Relaxed surfaces of IrIn2 (Fm-3m)

Miller indices refer to the conventional cell with roughly a = 6.3 Å. A slab's termination, or an adsorbate's site, needn't be the most stable one. Unless it was free, the lattice is the bulk crystal's, which may come from another functional.

A (111) slab (8 In and 4 Ir atoms), relaxed in r2SCAN:
12
Lattice="4.4917 0 0 -2.2459 3.8899 0 0 0 27.1762" pbc="T T F"
In 2.246 1.297 7.244
Ir 0 0 8.108
In 0 2.593 9.009
In 0 0 10.819
Ir 0 2.593 11.75
In 2.246 1.297 12.675
In 0 2.593 14.501
Ir 2.246 1.297 15.426
In 0 0 16.357
In 2.246 1.297 18.167
Ir 0 0 19.068
In 0 2.593 19.933

A (331) slab (20 In and 10 Ir atoms), relaxed in r2SCAN:
30
Lattice="4.4917 0 0 2.2459 9.7895 0 0 0 28.1844" pbc="T T F"
In 2.246 1.565 7.255
Ir 4.492 0.061 7.638
In 4.492 8.322 7.876
In 4.492 5.074 8.623
Ir 2.246 3.588 9.045
In 4.492 2.057 9.418
In 2.246 8.775 10.098
Ir 4.492 7.204 10.368
In 2.246 5.677 10.804
In 2.246 2.576 11.563
Ir 4.492 1.025 11.95
In 4.492 9.243 12.26
In 4.492 6.204 12.959
Ir 2.246 4.665 13.358
In 4.492 3.126 13.72
In 2.246 9.755 14.465
Ir 4.492 8.216 14.827
In 2.246 6.677 15.226
In 2.246 3.638 15.924
Ir 4.492 2.067 16.235
In 2.246 0.515 16.622
In 4.492 7.204 17.38
Ir 2.246 5.677 17.817
In 4.492 4.106 18.087
In 4.492 1.034 18.767
Ir 4.492 9.293 19.14
In 2.246 7.806 19.562
In 2.246 4.559 20.308
Ir 4.492 3.03 20.546
In 2.246 1.526 20.929

A (110) slab (28 In and 14 Ir atoms), relaxed in r2SCAN:
42
Lattice="4.4917 0 0 0 12.7045 0 0 0 30.061" pbc="T T F"
Ir 0 0.009 7.307
In 2.246 1.559 7.269
In 2.246 11.157 7.274
In 0 4.684 9.384
In 0 8.038 9.39
In 0 1.575 9.482
Ir 2.246 3.146 9.459
Ir 2.246 9.577 9.464
In 0 11.146 9.483
Ir 0 6.36 11.557
Ir 0 0.005 11.728
In 2.246 1.602 11.69
In 2.246 4.771 11.655
In 2.246 7.942 11.654
In 2.246 11.115 11.698
In 0 1.616 13.943
Ir 2.246 3.205 13.911
In 0 4.801 13.868
In 0 7.916 13.866
Ir 2.246 9.5 13.922
In 0 11.08 13.935
In 2.246 1.56 16.118
In 2.246 4.801 16.126
Ir 0 6.38 16.139
Ir 0 12.675 16.15
In 2.246 7.965 16.195
In 2.246 11.079 16.193
Ir 2.246 3.171 18.333
In 0 1.574 18.371
In 0 4.766 18.363
In 0 7.939 18.407
In 0 11.109 18.406
Ir 2.246 9.521 18.504
Ir 0 0.03 20.602
In 2.246 1.601 20.579
In 2.246 4.735 20.578
Ir 0 6.304 20.597
In 2.246 7.843 20.671
In 2.246 11.196 20.677
In 0 1.617 22.792
Ir 2.246 3.168 22.754
In 0 4.723 22.787
